Relaxed crystal structures

ZrCl4 (Cmmm), relaxed in r2SCAN+rVV10:
{"group": "Cmmm", "cell": {"a": 8.375, "b": 8.416, "c": 3.763}, "sites": [["Zr", "2a", 0, 0, 0], ["Cl", "4h", 0.2047, 0, 0.5], ["Cl", "4i", 0, 0.2823, 0]]}

ZrCl4 (P21/c), relaxed in r2SCAN+rVV10:
{"group": "P2_1/c", "cell": {"a": 7.205, "b": 6.237, "c": 6.829, "beta": 121.43}, "sites": [["Zr", "2a", 0, 0, 0], ["Cl", "4e", 0.1421, 0.3256, 0.267], ["Cl", "4e", 0.3449, 0.8387, 0.2278]]}

ZrCl4 (I4/mmm), relaxed in r2SCAN+rVV10:
{"group": "I4/mmm", "cell": {"a": 5.07, "c": 10.179}, "sites": [["Zr", "2a", 0, 0, 0], ["Cl", "4c", 0, 0.5, 0], ["Cl", "4e", 0, 0, 0.2322]]}

ZrCl4 (C2/m), relaxed in r2SCAN+rVV10:
{"group": "C2/m", "cell": {"a": 11.604, "b": 5.055, "c": 10.316, "beta": 117.46}, "sites": [["Zr", "4i", 0.1383, 0, 0.2105], ["Cl", "4i", 0.1233, 0.5, 0.1857], ["Cl", "4i", 0.1131, 0, 0.9467], ["Cl", "4i", 0.363, 0, 0.3044], ["Cl", "4i", 0.1134, 0, 0.4217]]}

ZrCl4 (I41/amd), relaxed in r2SCAN+rVV10:
{"group": "I4_1/amd", "origin": 2, "cell": {"a": 7.861, "c": 7.268}, "sites": [["Zr", "4a", 0, 0.75, 0.125], ["Cl", "16h", 0, 0.059, 0.1989]]}

ZrCl4 (C2/m), relaxed in r2SCAN+rVV10:
{"group": "C2/m", "cell": {"a": 9.873, "b": 7.942, "c": 6.576, "beta": 93.63}, "sites": [["Zr", "4i", 0.198, 0, 0.9343], ["Cl", "4i", 0.9523, 0, 0.756], ["Cl", "4i", 0.3221, 0, 0.6438], ["Cl", "8j", 0.3625, 0.1887, 0.1497]]}
